Relaxed surfaces of Cu6MoO8 (Pm-3)

Miller indices refer to the conventional cell with roughly a = 5.5 Å. A slab's termination, or an adsorbate's site, needn't be the most stable one. Unless it was free, the lattice is the bulk crystal's, which may come from another functional.

A (111) slab (24 Cu, 4 Mo and 32 O atoms, net moment 2 μB), relaxed in r2SCAN:
60
Lattice="7.5672 0 0 3.7836 6.8183 0 0 0 25.7517" pbc="T T F"
O 3.777 2.438 6.793
O 9.999 6.417 7.195
Cu 4.479 4.038 7.344
Cu 4.862 1.11 7.402
Cu 2.11 2.142 7.481
O 5.199 5.859 7.503
O 7.756 1.806 7.583
Mo 0.034 0.057 8.193
Cu 6.683 6.192 8.948
Cu 6.543 2.8 8.964
Cu 9.373 4.388 8.967
O 7.498 4.451 9.016
O 3.606 4.649 8.988
O 2.012 1.007 9.076
O 5.727 1.1 9.117
O 3.82 6.781 10.22
Cu 1.015 1.608 10.587
O 9.226 3.415 10.625
O 5.767 3.477 10.629
Cu 4.628 5.035 10.564
Cu 9.453 6.728 10.588
O 7.556 6.402 10.673
Mo 7.525 4.421 11.336
Cu 5.616 2.131 12.049
O 7.511 2.333 12.024
O 9.381 5.442 12.031
Cu 2.744 0.413 12.104
Cu 2.838 3.835 12.101
O 5.733 5.47 12.094
O 3.702 2.103 12.294
O 7.566 4.41 13.452
Cu 8.534 6.094 13.632
O 5.518 1.03 13.652
O 1.905 1.072 13.713
Cu 8.426 2.685 13.691
Cu 5.641 4.374 13.689
O 3.741 4.165 13.771
Mo 3.741 2.078 14.424
O 3.703 0.039 15.051
O 5.506 3.019 15.091
Cu 5.622 6.558 15.097
Cu 6.614 1.454 15.17
O 2.023 3.108 15.189
Cu 10.284 4.919 15.241
O 3.738 6.577 15.54
O 5.633 5.337 16.585
O 7.583 1.9 16.731
O 3.782 2.052 16.701
Cu 4.586 0.355 16.791
Cu 1.888 2.038 16.799
Cu 4.777 3.695 16.766
O 9.418 5.665 16.81
Mo 3.844 6.552 17.564
O 1.686 0.435 18.153
O 3.716 4.837 18.247
Cu 6.633 5.7 18.203
Cu 7.069 2.624 18.439
Cu 9.375 4.517 18.393
O 6.597 0.701 18.639
O 7.619 4.307 18.875

A (100) slab (24 Cu, 4 Mo and 32 O atoms), relaxed in r2SCAN:
60
Lattice="7.5672 0 0 0 7.7978 0 0 0 25.4066" pbc="T T F"
Cu 1.891 1.486 8.129
Cu 5.675 5.385 8.129
Cu 5.687 1.475 8.539
Cu 1.903 5.374 8.539
O 3.777 1.614 8.71
O 2.001 3.421 8.737
O 5.581 3.435 8.713
O 7.56 5.513 8.71
O 1.798 7.334 8.713
O 5.784 7.32 8.737
O 0.025 1.343 8.76
O 3.809 5.241 8.76
Mo 3.8 3.406 9.889
Mo 0.016 7.305 9.889
Cu 2.947 0.419 10.061
Cu 0.875 2.502 10.112
Cu 6.731 4.318 10.061
Cu 4.659 6.401 10.112
O 3.8 1.667 11.235
O 5.596 3.37 11.246
O 0.016 5.566 11.235
O 1.812 7.269 11.246
O 0.048 1.241 11.289
O 2.037 3.443 11.281
O 3.831 5.14 11.289
O 5.821 7.342 11.281
Cu 5.708 1.456 11.391
Cu 1.924 5.355 11.391
Cu 0.986 0.367 12.721
Cu 2.793 2.389 12.702
Cu 4.769 4.266 12.721
Cu 6.577 6.288 12.702
Cu 5.639 1.301 14.034
Cu 1.855 5.2 14.034
O 3.731 1.518 14.137
O 5.528 3.212 14.142
O 7.514 5.417 14.137
O 1.744 7.111 14.142
O 7.545 1.093 14.184
O 1.97 3.285 14.178
O 3.762 4.992 14.184
O 5.754 7.184 14.178
Cu 2.901 0.256 15.314
Cu 6.685 4.154 15.314
Cu 0.829 2.337 15.358
Cu 4.612 6.236 15.358
Mo 3.76 3.241 15.536
Mo 7.543 7.14 15.536
O 7.563 1.142 16.709
O 3.748 1.416 16.667
O 1.971 3.224 16.711
O 5.553 3.239 16.688
O 3.779 5.041 16.709
O 7.532 5.315 16.667
O 1.77 7.138 16.688
O 5.754 7.123 16.711
Cu 5.655 1.285 16.885
Cu 1.872 5.184 16.885
Cu 1.879 1.276 17.295
Cu 5.662 5.175 17.295

A (211) slab (60 Cu, 10 Mo and 80 O atoms), relaxed in r2SCAN:
150
Lattice="7.7978 0 0 -0.4543 18.6255 0 0 0 25.8486" pbc="T T F"
O 4.938 2.696 7.115
O 4.71 12.009 7.115
O 1.62 8.439 7.18
O 1.393 17.751 7.18
O 2.193 3.282 7.798
O 1.966 12.595 7.798
Cu 6.526 1.922 7.89
Cu 6.299 11.235 7.89
Cu 0.953 7.037 7.977
Cu 0.725 16.35 7.977
Cu 1.909 0.554 8.243
Cu 1.682 9.867 8.243
Mo 3.862 3.237 8.417
Mo 3.635 12.549 8.417
O 0.072 0.888 8.454
O 4.087 5.111 8.465
Cu 5.885 5.552 8.533
O -0.155 10.201 8.454
O 3.86 14.424 8.465
Cu 5.658 14.865 8.533
O -0.043 5.578 8.634
O -0.271 14.89 8.634
Cu 0.865 3.746 9.007
Cu 0.638 13.059 9.007
Cu 6.843 8.723 9.224
Cu 6.616 18.036 9.224
O 3.232 1.508 9.3
O 3.005 10.821 9.3
O 5.623 2.417 9.506
O 5.396 11.729 9.506
O 1.835 6.883 9.695
O 1.608 16.195 9.695
O 6.056 7.1 9.754
O 5.829 16.413 9.753
Cu 2.953 5.423 10.146
Cu 2.726 14.736 10.146
Cu 4.926 0.786 10.18
Cu 4.699 10.099 10.18
O 3.834 3.781 10.505
O 3.607 13.093 10.505
Cu 5.862 3.87 10.718
O 0.011 4.004 10.694
Mo 0.041 6.183 10.715
Cu 2.001 8.502 10.703
Cu 5.635 13.183 10.718
O -0.216 13.317 10.694
Mo -0.186 15.496 10.715
Cu 1.774 17.814 10.703
O 0.123 8.326 10.812
O -0.105 17.639 10.812
O 3.903 8.53 10.881
O 3.676 17.843 10.881
Cu 3.09 2.236 11.276
Cu 4.907 6.942 11.277
Cu 2.863 11.549 11.276
Cu 4.679 16.254 11.276
O 1.796 5.44 11.705
O 1.569 14.753 11.705
O 6.075 5.477 11.759
O 5.848 14.79 11.759
O 2.351 0.648 11.942
O 5.913 0.641 11.882
O 2.124 9.961 11.942
O 5.685 9.953 11.882
Cu 1.091 3.774 12.318
Cu 0.864 13.086 12.318
Cu 6.875 8.501 12.406
Cu 6.648 17.814 12.406
O 0.054 6.882 12.804
O -0.173 16.194 12.804
O 4.151 2.096 12.941
Cu 6.07 2.265 12.894
O 3.893 7.054 12.918
Mo 3.913 9.239 12.937
O 3.923 11.408 12.942
Cu 5.843 11.578 12.894
O 3.665 16.367 12.918
Mo 3.686 18.552 12.937
Cu 1.975 6.894 12.969
Cu 1.748 16.206 12.969
O 0.192 2.281 13.063
O -0.035 11.594 13.063
Cu 1.164 0.659 13.452
Cu 6.953 5.385 13.541
Cu 0.937 9.972 13.452
Cu 6.726 14.697 13.541
O 5.682 8.514 13.917
O 5.455 17.827 13.917
O 2.133 8.521 13.974
O 1.906 17.834 13.974
O 1.972 3.689 14.096
O 1.745 13.002 14.096
O 6.246 3.72 14.155
O 6.019 13.033 14.155
Cu 3.135 2.224 14.585
Cu 4.949 6.923 14.584
Cu 2.908 11.537 14.585
Cu 4.721 16.236 14.584
O 4.134 0.635 14.99
O 0.114 0.822 15.04
O 3.907 9.948 14.991
O -0.113 10.135 15.041
Cu 2.181 5.292 15.142
Cu 1.954 14.604 15.142
Cu 6.038 0.658 15.163
Mo 0.218 2.975 15.152
O 0.235 5.155 15.166
Cu 5.81 9.971 15.163
Mo -0.009 12.288 15.152
O 0.008 14.468 15.166
O 4.208 5.378 15.357
O 3.981 14.691 15.357
Cu 5.09 3.736 15.712
Cu 3.112 8.377 15.683
Cu 4.863 13.049 15.712
Cu 2.885 17.69 15.683
O 1.969 2.065 16.103
O 1.742 11.378 16.103
O 6.207 2.278 16.166
O 5.98 11.591 16.166
O 2.421 6.743 16.355
O 2.194 16.056 16.355
Cu 1.194 0.434 16.634
O 4.813 7.649 16.558
Cu 0.967 9.747 16.634
O 4.586 16.962 16.558
Cu 7.179 5.415 16.852
Cu 6.952 14.728 16.852
O 0.284 3.59 17.235
O 0.057 12.903 17.235
Cu 2.153 3.61 17.329
Cu 1.926 12.923 17.329
O 3.952 4.048 17.395
Mo 4.182 5.922 17.443
O 0.171 8.263 17.401
O 3.725 13.361 17.395
Mo 3.955 15.235 17.443
O -0.056 17.576 17.401
Cu 6.135 8.604 17.615
Cu 5.908 17.917 17.615
Cu 7.093 2.124 17.882
Cu 6.866 11.437 17.882
Cu 1.518 7.236 17.97
Cu 1.29 16.549 17.969
O 5.849 5.875 18.063
O 5.622 15.188 18.063
O 6.433 0.718 18.679
O 3.107 6.464 18.745
O 6.206 10.03 18.679
O 2.88 15.777 18.745
